Relaxed crystal structures

Y3As2Te (P-3m1), relaxed in r2SCAN:
{"group": "P-3m1", "cell": {"a": 4.182, "c": 10.383}, "sites": [["Y", "1a", 0, 0, 0], ["Y", "2d", "1/3", "2/3", 0.3043], ["As", "2d", "1/3", "2/3", 0.8399], ["Te", "1b", 0, 0, 0.5]]}

Y4AsTe3 (Cmmm), relaxed in r2SCAN:
{"group": "Cmmm", "cell": {"a": 8.716, "b": 12.213, "c": 4.254}, "sites": [["Y", "4g", 0.2791, 0, 0], ["Y", "4j", 0, 0.2682, 0.5], ["As", "2c", 0.5, 0, 0.5], ["Te", "2d", 0, 0, 0.5], ["Te", "4e", 0.25, 0.25, 0]]}

Y3As2Se (Immm), relaxed in r2SCAN:
{"group": "Immm", "cell": {"a": 4.104, "b": 5.795, "c": 12.318}, "sites": [["Y", "2a", 0, 0, 0], ["Y", "4i", 0, 0, 0.3269], ["As", "4j", 0.5, 0, 0.1651], ["Se", "2d", 0.5, 0, 0.5]]}

Y4ThAs5 (Immm), relaxed in r2SCAN:
{"group": "Immm", "cell": {"a": 4.151, "b": 5.871, "c": 20.699}, "sites": [["Y", "4i", 0, 0, 0.2026], ["Y", "4i", 0, 0, 0.3976], ["Th", "2a", 0, 0, 0], ["As", "2d", 0.5, 0, 0.5], ["As", "4j", 0.5, 0, 0.1024], ["As", "4j", 0.5, 0, 0.3002]]}

Y3As2Te (C2/m), relaxed in r2SCAN:
{"group": "C2/m", "cell": {"a": 7.272, "b": 12.557, "c": 7.291, "beta": 109.49}, "sites": [["Te", "4g", 0, 0.1663, 0], ["As", "2b", 0, 0.5, 0], ["As", "2c", 0, 0, 0.5], ["As", "4h", 0, 0.671, 0.5], ["Y", "4i", 0.2738, 0, 0.268], ["Y", "8j", 0.2479, 0.3413, 0.2685]]}

Y4ThAs5 (I4/m), relaxed in r2SCAN:
{"group": "I4/m", "cell": {"a": 9.268, "c": 5.876}, "sites": [["Th", "2a", 0, 0, 0], ["Y", "8h", 0.1984, 0.3992, 0], ["As", "2b", 0, 0, 0.5], ["As", "8h", 0.3026, 0.1009, 0]]}
